Relaxed surfaces of Ta3Se4 (P63/m)

Miller indices refer to the conventional cell with roughly a = 10.1 Å, c = 3.5 Å. A slab's termination, or an adsorbate's site, needn't be the most stable one. Unless it was free, the lattice is the bulk crystal's, which may come from another functional.

A (0001) slab (24 Se and 18 Ta atoms), relaxed in r2SCAN+rVV10:
42
Lattice="10.0373 0 0 -5.0186 8.6925 0 0 0 23.476" pbc="T T F"
Se 3.435 0.539 7.185
Se 7.853 2.705 7.185
Se 3.768 5.448 7.185
Se 0 5.795 7.307
Ta 5.748 1.3 7.81
Ta 3.271 3.065 7.81
Ta 6.038 4.328 7.81
Se 1.012 2.903 9.012
Se -3.01 6.365 9.012
Se 1.999 8.117 9.012
Ta -1.359 4.355 9.055
Ta 1.926 5.338 9.055
Ta -0.567 7.691 9.055
Se 5.019 2.898 9.494
Se 3.147 0.495 10.806
Ta 5.752 0.838 10.785
Se 8.035 2.478 10.806
Ta 2.869 3.292 10.785
Ta 6.435 4.562 10.785
Se 3.874 5.719 10.806
Se 0 5.795 10.872
Se 5.019 2.898 12.604
Se 1.145 2.973 12.67
Ta -1.417 4.131 12.691
Ta 2.15 5.4 12.691
Se -3.016 6.215 12.67
Ta -0.733 7.854 12.691
Se 1.871 8.197 12.67
Se 0 5.795 13.982
Ta 5.586 1.001 14.421
Ta 3.093 3.354 14.421
Ta 6.377 4.337 14.421
Se 3.02 0.575 14.464
Se 8.029 2.328 14.464
Se 4.007 5.789 14.464
Ta -1.019 4.365 15.666
Ta 1.748 5.628 15.666
Ta -0.729 7.393 15.666
Se 5.019 2.898 16.169
Se 1.251 3.244 16.291
Se -2.834 5.987 16.291
Se 1.584 8.154 16.291

A (21-31) slab (40 Se and 30 Ta atoms), relaxed in r2SCAN+rVV10:
70
Lattice="10.6073 0 0 -2.5302 11.8918 0 0 0 26.766" pbc="T T F"
Se 6.361 3.11 6.946
Se 5.481 7.075 7.849
Se 4.151 10.416 7.814
Se 8.932 7.34 8.075
Ta 6.283 0.922 8.441
Ta 7.096 5.086 8.429
Se 1.926 7.991 8.708
Se 3.703 1.011 8.971
Se 2.695 4.614 8.97
Ta 4.979 3.255 9.13
Se 9.399 3.893 9.079
Ta 1.994 10.562 9.12
Ta 0.104 6.078 9.243
Ta 4.734 5.827 9.857
Ta 4.396 8.537 9.855
Se -0.4 10.112 10.242
Se 7.975 0.82 10.289
Se 6.787 9.366 10.275
Ta -1.512 7.818 10.67
Ta 7.325 3.293 10.813
Se 7.201 5.952 10.845
Ta 5.452 1.097 11.101
Ta 1.168 8.327 11.342
Se 3.035 10.303 11.336
Se 4.789 3.58 11.745
Se 0.097 6.015 11.729
Se 3.468 6.976 11.779
Ta 5.828 7.882 12.219
Ta 5.56 10.639 12.172
Se 7.882 11.597 12.639
Se 9.08 3.045 12.718
Se 3.277 0.51 12.75
Ta -0.385 10.094 12.846
Ta 8.425 5.503 13.219
Se 8.365 8.194 13.244
Se 6.68 0.666 13.522
Ta 6.62 3.358 13.547
Ta 2.293 10.659 13.92
Se 5.965 5.815 14.048
Se 1.161 8.35 14.016
Se 4.633 9.155 14.127
Ta 9.217 0.979 14.547
Ta 6.955 10.114 14.594
Se 0.97 1.884 14.987
Se 4.341 2.846 15.037
Se -0.351 5.28 15.021
Ta 3.27 0.534 15.424
Se -1.127 10.45 15.43
Ta -1.014 7.764 15.665
Se 7.843 2.908 15.921
Ta 7.72 5.567 15.953
Ta 5.949 1.042 16.096
Se 7.07 8.041 16.477
Se 2.307 10.641 16.524
Se 5.727 11.386 16.491
Ta 0.041 0.324 16.911
Ta -0.296 3.034 16.909
Ta 4.334 2.783 17.523
Ta -0.541 5.605 17.636
Ta -0.087 10.19 17.646
Se 5.646 4.967 17.687
Se 1.743 4.247 17.796
Se 0.735 7.849 17.795
Se 2.511 0.87 18.058
Ta 7.949 3.775 18.337
Ta 8.762 7.939 18.325
Se 6.113 1.521 18.691
Se 9.564 1.785 18.917
Se 8.364 10.336 18.952
Se 8.684 5.751 19.82

A (30-31) slab (40 Se and 30 Ta atoms), relaxed in r2SCAN+rVV10:
70
Lattice="10.0373 0 0 5.0186 13.471 0 0 0 26.9967" pbc="T T F"
Se 3.692 2.874 7.359
Se 7.024 4.508 8.046
Se 9.949 13.306 8.326
Se 11.744 8.59 8.699
Ta 6.031 2.303 8.758
Ta 2.174 4.124 8.981
Se 8.118 10.345 9.104
Ta 10.591 10.829 9.1
Se 10.032 5.626 9.356
Ta 3.242 1.5 9.485
Se 7.949 0.932 9.633
Ta 9.431 8.26 9.593
Se 3.97 5.701 9.65
Ta 8.558 3.413 9.769
Se 7.049 7.233 10.251
Se 1.057 2.436 10.529
Ta 6.4 4.759 10.623
Se 4.972 2.454 10.978
Ta 12.047 6.674 11.02
Ta 10.663 13.354 11.022
Se 11.994 11.168 11.158
Se 8.069 13.05 11.305
Ta 9.37 10.81 11.422
Ta 2.94 4.095 11.533
Se 3.886 8.29 11.821
Ta 8.677 5.969 11.854
Se 10.072 8.26 11.985
Se 8.031 3.506 12.243
Se 7.01 9.909 12.598
Ta 6.441 7.426 12.77
Se 11.072 5.12 12.893
Se 5.008 5.15 12.938
Se 6.937 0.36 13.275
Ta 12.143 9.393 13.335
Ta 4.352 0.009 13.499
Ta 5.685 2.612 13.497
Se 3.1 2.261 13.722
Ta 2.913 6.699 13.661
Se 10.047 10.942 14.058
Se 14.021 10.972 14.104
Ta 8.615 8.666 14.226
Se 8.046 6.183 14.399
Se 7.025 12.586 14.754
Se 4.984 7.832 15.011
Ta 6.379 10.122 15.142
Se 11.17 7.802 15.176
Ta 12.116 11.997 15.464
Ta 5.686 5.281 15.575
Se 6.987 3.041 15.691
Se 3.062 4.924 15.838
Se 5.065 0.167 16.019
Ta 4.393 2.738 15.974
Ta 13.046 9.417 15.977
Ta 8.655 11.333 16.373
Se 8.98 0.185 16.467
Se 8.007 8.859 16.746
Ta 6.498 12.678 17.227
Se 11.086 10.391 17.347
Se 2.089 1.689 17.363
Ta 5.625 7.832 17.404
Ta 6.795 1.121 17.512
Se 5.024 10.465 17.641
Ta 4.465 5.263 17.896
Se 6.938 5.746 17.893
Ta 12.882 11.968 18.016
Ta 4.007 0.318 18.239
Se 3.312 7.502 18.298
Se 5.107 2.785 18.671
Se 8.032 11.583 18.951
Se 11.364 13.218 19.638

A (12-31) slab (40 Se and 30 Ta atoms), relaxed in r2SCAN+rVV10:
70
Lattice="10.6073 0 0 2.5302 11.8918 0 0 0 28.4627" pbc="T T F"
Se 6.381 7.177 7.831
Se 8.911 9.573 8.018
Se 2.428 7.649 8.186
Se 3.101 1.139 9.232
Se 4.053 4.807 9.181
Ta 10.793 8.261 9.228
Se 6.806 0.7 9.593
Ta 7.408 10.852 9.602
Ta 7.849 7.831 9.691
Ta 5.036 2.488 9.847
Ta 4.818 7.354 9.799
Se 4.762 9.923 9.781
Ta 1.709 6.009 9.942
Se 9.781 6.156 10.361
Se 11.845 10.093 10.606
Se 1.594 3.81 11.477
Se 6.422 6.331 11.477
Ta 6.341 8.935 11.644
Ta 9.471 10.467 11.606
Ta 3.343 1.941 11.817
Se 2.953 7.129 11.765
Ta 4.04 4.663 11.939
Ta 10.947 7.975 11.924
Ta 3.593 9.707 12.12
Se 7.027 11.443 12.087
Se 1.129 0.36 12.177
Se 5.82 2.843 12.196
Se 8.207 0.383 12.993
Se 8.642 8.477 13.056
Se 5.055 8.543 13.925
Ta 5.874 0.751 14.007
Ta 2.221 4.144 13.981
Se 11.062 6.013 13.966
Se 12.256 9.297 13.959
Ta 5.115 11.11 14.039
Ta 13.083 11.857 14.424
Se 3.412 1.778 14.504
Se 10.613 2.533 14.538
Se 4.605 5.063 14.497
Ta 2.84 6.931 14.482
Ta 9.793 10.325 14.456
Se 7.026 2.599 15.406
Se 7.46 10.692 15.469
Ta 1.468 1.369 16.343
Se 9.847 8.233 16.266
Se 3.931 10.716 16.286
Se 11.17 11.525 16.376
Ta 4.72 3.101 16.539
Ta 11.628 6.413 16.523
Ta 12.325 9.135 16.646
Se 2.107 3.947 16.697
Ta 9.327 2.141 16.818
Ta 6.196 0.609 16.857
Se 9.245 4.745 16.986
Se 3.466 7.265 16.986
Se 3.822 0.983 17.856
Se 5.886 4.92 18.101
Ta 3.351 5.067 18.52
Ta 10.632 8.587 18.615
Se 0.298 1.153 18.682
Ta 10.85 3.722 18.664
Ta 7.819 3.245 18.772
Ta 8.26 0.224 18.861
Se 8.862 10.376 18.87
Ta 4.875 2.814 19.235
Se 12.567 9.937 19.231
Se 11.615 6.269 19.281
Se 2.633 3.427 20.277
Se 6.757 1.503 20.445
Se 9.287 3.899 20.632

A (10-11) slab (32 Se and 24 Ta atoms), relaxed in r2SCAN+rVV10:
56
Lattice="10.0373 0 0 5.0186 9.3449 0 0 0 27.1318" pbc="T T F"
Se 3.778 4.722 7.289
Se 9.98 5.149 7.383
Se 11.743 7.99 7.981
Se 7.785 2.165 8.305
Ta 6.045 3.918 8.329
Ta 9.386 7.364 8.645
Se 6.959 6.218 8.707
Ta 3.171 2.788 8.75
Se 3.157 0.19 9.03
Ta 11.992 5.301 9.148
Ta 5.705 0.587 9.251
Ta 8.629 4.376 9.549
Se 11.028 3.031 9.99
Se 5.05 2.9 10.302
Se 3.912 6.262 10.582
Se 10.054 6.234 10.719
Ta 6.374 5.095 11.03
Ta 9.387 8.736 11.364
Se 11.98 9.165 11.358
Ta 2.945 3.982 11.482
Se 8.002 3.206 11.835
Se 7.034 7.393 12.007
Ta 12.11 6.541 12.348
Se 3.101 1.39 12.475
Ta 5.708 1.757 12.493
Ta 8.629 5.484 12.821
Se 5.002 4.274 13.311
Se 11.132 4.304 13.289
Se 10.054 7.59 13.821
Se 13.961 7.56 13.843
Ta 6.426 6.379 14.311
Ta 4.329 0.762 14.639
Se 6.937 1.128 14.657
Ta 2.946 5.323 14.784
Se 8.021 4.47 15.125
Se 7.054 8.658 15.297
Ta 12.111 7.881 15.65
Se 3.076 2.699 15.774
Ta 5.669 3.127 15.768
Ta 8.682 6.769 16.102
Se 5.002 5.629 16.413
Se 11.143 5.602 16.55
Se 10.006 8.964 16.83
Se 14.066 8.832 17.142
Ta 6.426 7.487 17.583
Ta 4.332 1.932 17.881
Ta 13.101 6.563 17.983
Se 6.88 2.328 18.102
Se 8.097 5.646 18.425
Ta 11.885 9.075 18.381
Ta 5.67 4.499 18.487
Se 2.252 0.354 18.827
Ta 9.011 7.945 18.803
Se 3.313 3.873 19.151
Se 5.076 6.714 19.749
Se 11.278 7.142 19.843
